Relaxed structures from a DFT study of CH3CH(CH3)NC(CH3)NC(CH3)CH3 adsorbed on Cu(111)

They can include metastable forms and reference structures, such as a clean host or a free molecule. Learned potentials proposed many of the starting structures, and made any amorphous part.

A slab (C8Cu100H16N2), relaxed in rev-vdW-DF2 with the first 50 atoms held:
126
Lattice="12.7551 0 0 -6.3776 11.0463 0 0 0 25" pbc="T T F"
Cu 1.275 0.736 6
Cu 3.826 0.736 6
Cu 6.378 0.736 6
Cu 8.929 0.736 6
Cu 11.48 0.736 6
Cu 0 2.946 6
Cu 2.551 2.946 6
Cu 5.102 2.946 6
Cu 7.653 2.946 6
Cu 10.204 2.946 6
Cu -1.276 5.155 6
Cu 1.275 5.155 6
Cu 3.826 5.155 6
Cu 6.378 5.155 6
Cu 8.929 5.155 6
Cu -2.551 7.364 6
Cu 0 7.364 6
Cu 2.551 7.364 6
Cu 5.102 7.364 6
Cu 7.653 7.364 6
Cu -3.827 9.573 6
Cu -1.276 9.573 6
Cu 1.275 9.573 6
Cu 3.826 9.573 6
Cu 6.378 9.573 6
Cu 0 0 8.083
Cu 2.551 0 8.083
Cu 5.102 0 8.083
Cu 7.653 0 8.083
Cu 10.204 0 8.083
Cu -1.276 2.209 8.083
Cu 1.276 2.209 8.083
Cu 3.826 2.209 8.083
Cu 6.378 2.209 8.083
Cu 8.929 2.209 8.083
Cu -2.551 4.418 8.083
Cu 0 4.418 8.083
Cu 2.551 4.418 8.083
Cu 5.102 4.418 8.083
Cu 7.653 4.418 8.083
Cu -3.827 6.628 8.083
Cu -1.276 6.628 8.083
Cu 1.275 6.628 8.083
Cu 3.826 6.628 8.083
Cu 6.378 6.628 8.083
Cu -5.102 8.837 8.083
Cu -2.551 8.837 8.083
Cu 0 8.837 8.083
Cu 2.551 8.837 8.083
Cu 5.102 8.837 8.083
Cu 7.641 1.475 10.142
Cu 10.197 1.478 10.142
Cu -1.273 3.688 10.136
Cu 8.923 3.691 10.134
Cu -2.546 5.897 10.142
Cu 0 5.892 10.147
Cu 2.546 5.892 10.142
Cu 5.095 5.888 10.138
Cu 7.655 5.89 10.131
Cu -3.824 8.105 10.132
Cu -1.279 8.109 10.147
Cu 3.816 8.101 10.144
Cu 6.377 8.1 10.139
Cu -0.006 10.314 10.145
Cu 2.542 10.308 10.147
Cu 5.091 10.307 10.141
Cu 0.003 1.467 10.156
Cu 2.537 1.468 10.171
Cu 5.082 1.495 10.211
Cu 1.305 3.666 10.179
Cu 3.831 3.661 10.209
Cu 6.344 3.668 10.185
Cu 1.268 8.103 10.152
Cu -5.109 10.324 10.156
Cu -2.554 10.349 10.177
Cu 6.391 0.724 12.203
Cu 8.918 0.73 12.205
Cu 11.426 0.726 12.193
Cu 7.69 2.95 12.169
Cu -0.039 2.967 12.174
Cu 10.202 2.954 12.196
Cu -1.281 5.167 12.213
Cu 1.269 5.164 12.209
Cu 3.813 5.191 12.192
Cu 6.392 5.203 12.166
Cu 8.937 5.17 12.194
Cu -2.552 7.366 12.209
Cu -0.01 7.368 12.216
Cu 2.535 7.371 12.216
Cu 5.084 7.374 12.199
Cu 7.651 7.372 12.191
Cu -3.835 9.54 12.166
Cu 6.334 9.544 12.186
Cu -1.278 9.578 12.21
Cu 1.264 9.572 12.22
Cu 3.802 9.569 12.215
Cu 1.178 0.689 12.296
Cu 3.809 0.738 12.29
Cu 2.547 2.948 12.29
Cu 5.173 2.999 12.429
N 2.977 1.725 13.937
C 1.733 1.014 14.259
H 6.444 5.251 14.338
N 4.931 2.87 14.428
H 7.749 3.024 14.354
H 0.572 2.858 14.506
H -3.637 10.129 14.512
H -0.319 1.359 14.885
C 3.856 2.236 14.856
H -5.389 10.105 14.851
C -4.472 10.705 14.947
C 0.661 1.853 14.955
C 7.249 2.77 15.311
C 5.966 4.951 15.293
H 4.971 5.419 15.33
H 7.174 1.674 15.366
C 5.878 3.432 15.408
H 0.871 1.997 16.034
H -4.27 10.802 16.033
H 7.907 3.127 16.119
H 6.587 5.364 16.102
C 3.586 2.067 16.334
H 5.508 3.223 16.421
H 2.672 1.51 16.522
H 4.414 1.527 16.817
H 3.49 3.048 16.824

A slab (C8Cu100H16N2), relaxed in rev-vdW-DF2 with the first 50 atoms held:
126
Lattice="12.7551 0 0 -6.3776 11.0463 0 0 0 25" pbc="T T F"
Cu 1.275 0.736 6
Cu 3.826 0.736 6
Cu 6.378 0.736 6
Cu 8.929 0.736 6
Cu 11.48 0.736 6
Cu 0 2.946 6
Cu 2.551 2.946 6
Cu 5.102 2.946 6
Cu 7.653 2.946 6
Cu 10.204 2.946 6
Cu -1.276 5.155 6
Cu 1.275 5.155 6
Cu 3.826 5.155 6
Cu 6.378 5.155 6
Cu 8.929 5.155 6
Cu -2.551 7.364 6
Cu 0 7.364 6
Cu 2.551 7.364 6
Cu 5.102 7.364 6
Cu 7.653 7.364 6
Cu -3.827 9.573 6
Cu -1.276 9.573 6
Cu 1.275 9.573 6
Cu 3.826 9.573 6
Cu 6.378 9.573 6
Cu 0 0 8.083
Cu 2.551 0 8.083
Cu 5.102 0 8.083
Cu 7.653 0 8.083
Cu 10.204 0 8.083
Cu -1.276 2.209 8.083
Cu 1.276 2.209 8.083
Cu 3.826 2.209 8.083
Cu 6.378 2.209 8.083
Cu 8.929 2.209 8.083
Cu -2.551 4.418 8.083
Cu 0 4.418 8.083
Cu 2.551 4.418 8.083
Cu 5.102 4.418 8.083
Cu 7.653 4.418 8.083
Cu -3.827 6.628 8.083
Cu -1.276 6.628 8.083
Cu 1.275 6.628 8.083
Cu 3.826 6.628 8.083
Cu 6.378 6.628 8.083
Cu -5.102 8.837 8.083
Cu -2.551 8.837 8.083
Cu 0 8.837 8.083
Cu 2.551 8.837 8.083
Cu 5.102 8.837 8.083
Cu 2.555 1.479 10.142
Cu 10.196 1.48 10.132
Cu 8.926 3.683 10.145
Cu 2.546 5.891 10.145
Cu 7.652 5.892 10.147
Cu -3.838 8.101 10.132
Cu -1.276 8.103 10.133
Cu 1.284 8.103 10.134
Cu 3.827 8.1 10.149
Cu 6.372 8.095 10.144
Cu -5.11 10.311 10.135
Cu -2.555 10.313 10.147
Cu 0.002 10.314 10.148
Cu 2.552 10.312 10.148
Cu 5.099 10.306 10.132
Cu -0.006 1.502 10.171
Cu 5.103 1.476 10.152
Cu 7.649 1.475 10.151
Cu -1.262 3.695 10.234
Cu 1.257 3.674 10.188
Cu 3.823 3.686 10.15
Cu 6.375 3.685 10.152
Cu -2.529 5.869 10.189
Cu -0.023 5.876 10.184
Cu 5.099 5.892 10.152
Cu -2.577 7.402 12.147
Cu 1.287 0.728 12.164
Cu 3.825 0.739 12.217
Cu 6.372 0.74 12.22
Cu 8.914 0.73 12.22
Cu 11.448 0.72 12.152
Cu 2.562 2.946 12.217
Cu 5.098 2.949 12.219
Cu 7.635 2.944 12.222
Cu 10.159 2.919 12.196
Cu 8.897 5.149 12.202
Cu 1.297 5.171 12.201
Cu 3.826 5.16 12.217
Cu 6.366 5.16 12.221
Cu 0.017 7.399 12.157
Cu 2.553 7.373 12.213
Cu 5.097 7.367 12.22
Cu 7.642 7.367 12.212
Cu -3.838 9.581 12.207
Cu -1.279 9.591 12.202
Cu 1.275 9.583 12.215
Cu 3.819 9.572 12.216
Cu 6.367 9.568 12.189
Cu 0.013 2.934 12.401
Cu -1.289 5.139 12.412
H -1.855 7.166 14.082
N -1.182 5.267 14.452
H 1.008 0.899 14.576
N -0.288 3.109 14.708
H 5.868 10.98 14.655
C -1.596 6.588 14.999
C 0.07 0.747 15.13
H 0.452 7.321 15.094
C -0.719 2.003 15.246
C -0.713 4.338 15.222
H 9.092 5.968 15.197
H 10.069 1.258 15.338
H -0.783 8.471 15.634
C -0.488 7.411 15.661
C -2.902 6.5 15.788
C 10.727 1.891 15.966
H -3.276 7.517 15.979
H 10.225 2.857 16.101
H 0.313 0.401 16.152
C -0.352 4.511 16.682
H 0.683 4.886 16.739
H -0.298 7.143 16.708
H -2.793 5.991 16.757
H 10.831 1.374 16.932
H -0.378 3.55 17.209
H -1.001 5.22 17.2

A slab (C8Cu100H16N2), relaxed in rev-vdW-DF2 with the first 50 atoms held:
126
Lattice="12.7551 0 0 -6.3776 11.0463 0 0 0 25" pbc="T T F"
Cu 1.275 0.736 6
Cu 3.826 0.736 6
Cu 6.378 0.736 6
Cu 8.929 0.736 6
Cu 11.48 0.736 6
Cu 0 2.946 6
Cu 2.551 2.946 6
Cu 5.102 2.946 6
Cu 7.653 2.946 6
Cu 10.204 2.946 6
Cu -1.276 5.155 6
Cu 1.275 5.155 6
Cu 3.826 5.155 6
Cu 6.378 5.155 6
Cu 8.929 5.155 6
Cu -2.551 7.364 6
Cu 0 7.364 6
Cu 2.551 7.364 6
Cu 5.102 7.364 6
Cu 7.653 7.364 6
Cu -3.827 9.573 6
Cu -1.276 9.573 6
Cu 1.275 9.573 6
Cu 3.826 9.573 6
Cu 6.378 9.573 6
Cu 0 0 8.083
Cu 2.551 0 8.083
Cu 5.102 0 8.083
Cu 7.653 0 8.083
Cu 10.204 0 8.083
Cu -1.276 2.209 8.083
Cu 1.276 2.209 8.083
Cu 3.826 2.209 8.083
Cu 6.378 2.209 8.083
Cu 8.929 2.209 8.083
Cu -2.551 4.418 8.083
Cu 0 4.418 8.083
Cu 2.551 4.418 8.083
Cu 5.102 4.418 8.083
Cu 7.653 4.418 8.083
Cu -3.827 6.628 8.083
Cu -1.276 6.628 8.083
Cu 1.275 6.628 8.083
Cu 3.826 6.628 8.083
Cu 6.378 6.628 8.083
Cu -5.102 8.837 8.083
Cu -2.551 8.837 8.083
Cu 0 8.837 8.083
Cu 2.551 8.837 8.083
Cu 5.102 8.837 8.083
Cu 5.099 1.484 10.144
Cu 7.656 1.474 10.147
Cu -1.284 3.68 10.142
Cu 1.277 3.679 10.137
Cu 3.831 3.68 10.14
Cu 8.922 3.682 10.148
Cu -0.006 5.889 10.148
Cu 2.552 5.885 10.132
Cu 5.102 5.898 10.141
Cu 7.647 5.895 10.146
Cu -3.833 8.101 10.144
Cu -1.283 8.102 10.149
Cu 1.266 8.1 10.14
Cu -2.558 10.319 10.141
Cu -0.01 10.32 10.135
Cu -0.001 1.455 10.178
Cu 2.532 1.467 10.163
Cu 10.226 1.456 10.183
Cu 6.379 3.686 10.151
Cu -2.559 5.891 10.151
Cu 3.819 8.118 10.169
Cu 6.375 8.134 10.179
Cu -5.118 10.325 10.174
Cu 2.563 10.302 10.172
Cu 5.089 10.306 10.187
Cu 3.854 0.749 12.199
Cu 6.369 0.746 12.213
Cu 8.891 0.752 12.21
Cu -0.009 2.984 12.166
Cu 2.569 2.978 12.193
Cu 5.104 2.957 12.216
Cu 7.644 2.954 12.22
Cu 10.191 2.952 12.209
Cu -1.292 5.16 12.212
Cu 1.262 5.154 12.207
Cu 3.822 5.158 12.208
Cu 6.373 5.157 12.217
Cu 8.917 5.157 12.215
Cu 2.503 7.32 12.167
Cu 5.095 7.334 12.196
Cu -2.562 7.359 12.218
Cu -0.027 7.357 12.211
Cu 7.648 7.364 12.212
Cu -3.802 9.559 12.178
Cu -1.289 9.574 12.212
Cu 1.212 9.572 12.17
Cu 11.462 0.742 12.288
Cu 1.344 0.785 12.327
Cu 3.756 9.539 12.301
Cu 6.374 9.573 12.267
N 5.886 10.78 13.914
C 0.731 0.449 14.283
H 2.321 8.353 14.281
N 3.977 9.544 14.276
H -0.316 2.361 14.528
H -4.49 9.658 14.591
C 5.019 10.159 14.787
H 2.776 0.118 14.937
H 1.43 2.414 14.899
C 0.522 1.797 14.972
C -4.584 10.675 15.01
C 2.951 8.826 15.064
H 1.623 10.542 15.129
H 4.189 7.056 15.302
C 2.003 9.767 15.813
C 3.481 7.655 15.897
H 0.308 1.682 16.055
H -4.812 10.577 16.09
H 2.639 7.002 16.17
H 1.141 9.196 16.19
C 5.321 10.174 16.262
H 6.015 9.354 16.504
H 12.171 0.066 16.561
H 2.473 10.27 16.67
H 3.978 7.963 16.826
H 4.417 10.038 16.858

A slab (C8Cu100H16N2), relaxed in rev-vdW-DF2 with the first 50 atoms held:
126
Lattice="12.7551 0 0 -6.3776 11.0463 0 0 0 25" pbc="T T F"
Cu 1.275 0.736 6
Cu 3.826 0.736 6
Cu 6.378 0.736 6
Cu 8.929 0.736 6
Cu 11.48 0.736 6
Cu 0 2.946 6
Cu 2.551 2.946 6
Cu 5.102 2.946 6
Cu 7.653 2.946 6
Cu 10.204 2.946 6
Cu -1.276 5.155 6
Cu 1.275 5.155 6
Cu 3.826 5.155 6
Cu 6.378 5.155 6
Cu 8.929 5.155 6
Cu -2.551 7.364 6
Cu 0 7.364 6
Cu 2.551 7.364 6
Cu 5.102 7.364 6
Cu 7.653 7.364 6
Cu -3.827 9.573 6
Cu -1.276 9.573 6
Cu 1.275 9.573 6
Cu 3.826 9.573 6
Cu 6.378 9.573 6
Cu 0 0 8.083
Cu 2.551 0 8.083
Cu 5.102 0 8.083
Cu 7.653 0 8.083
Cu 10.204 0 8.083
Cu -1.276 2.209 8.083
Cu 1.276 2.209 8.083
Cu 3.826 2.209 8.083
Cu 6.378 2.209 8.083
Cu 8.929 2.209 8.083
Cu -2.551 4.418 8.083
Cu 0 4.418 8.083
Cu 2.551 4.418 8.083
Cu 5.102 4.418 8.083
Cu 7.653 4.418 8.083
Cu -3.827 6.628 8.083
Cu -1.276 6.628 8.083
Cu 1.275 6.628 8.083
Cu 3.826 6.628 8.083
Cu 6.378 6.628 8.083
Cu -5.102 8.837 8.083
Cu -2.551 8.837 8.083
Cu 0 8.837 8.083
Cu 2.551 8.837 8.083
Cu 5.102 8.837 8.083
Cu -0.006 1.476 10.145
Cu 2.545 1.475 10.132
Cu 10.199 1.467 10.139
Cu -1.277 3.691 10.13
Cu 1.272 3.691 10.137
Cu -2.551 5.893 10.136
Cu 0.002 5.899 10.146
Cu 5.098 5.892 10.148
Cu 7.641 5.894 10.137
Cu -3.829 8.098 10.148
Cu -1.276 8.1 10.149
Cu -5.105 10.306 10.147
Cu -2.552 10.3 10.133
Cu -0.002 10.312 10.142
Cu 2.544 10.307 10.146
Cu 5.104 1.496 10.174
Cu 7.65 1.498 10.191
Cu 3.851 3.678 10.179
Cu 6.381 3.664 10.236
Cu 8.896 3.672 10.179
Cu 2.551 5.891 10.151
Cu 1.273 8.101 10.151
Cu 3.822 8.101 10.152
Cu 6.372 8.103 10.152
Cu 5.099 10.308 10.152
Cu 10.236 2.942 12.145
Cu 1.259 0.732 12.193
Cu 3.805 0.713 12.155
Cu 6.36 0.704 12.194
Cu 8.935 0.717 12.199
Cu 11.478 0.734 12.216
Cu -0.001 2.952 12.206
Cu 2.525 2.954 12.166
Cu -1.276 5.166 12.198
Cu 1.267 5.162 12.216
Cu 3.816 5.173 12.217
Cu 6.369 5.2 12.204
Cu 8.925 5.199 12.159
Cu -2.552 7.374 12.216
Cu -0.006 7.368 12.22
Cu 2.541 7.37 12.22
Cu 5.092 7.378 12.22
Cu 7.647 7.382 12.217
Cu -3.835 9.573 12.215
Cu -1.287 9.568 12.216
Cu 1.267 9.569 12.217
Cu 3.821 9.573 12.22
Cu 6.371 9.578 12.22
Cu 7.633 2.93 12.414
Cu 5.073 2.954 12.388
H 9.692 3.411 14.076
N 7.707 3.075 14.456
H 2.831 2.783 14.591
H 2.766 0.986 14.674
N 5.391 2.787 14.731
C 9.064 3.362 14.995
C 3.173 1.899 15.146
H 8.704 5.508 15.071
H 9.539 1.258 15.205
C 6.672 3.028 15.233
C 4.656 1.852 15.26
H -1.368 10.824 15.331
C 9.243 4.737 15.644
H -2.443 4.998 15.613
C 9.629 2.186 15.791
C 5.221 0.658 15.969
H 10.699 2.361 15.98
H 6.308 0.713 16.107
H 2.753 1.935 16.168
C 6.653 3.434 16.692
H 6.448 4.515 16.746
H 8.917 4.782 16.691
H 9.133 2.036 16.761
H 4.721 0.476 16.932
H 5.844 2.924 17.228
H 7.598 3.239 17.202
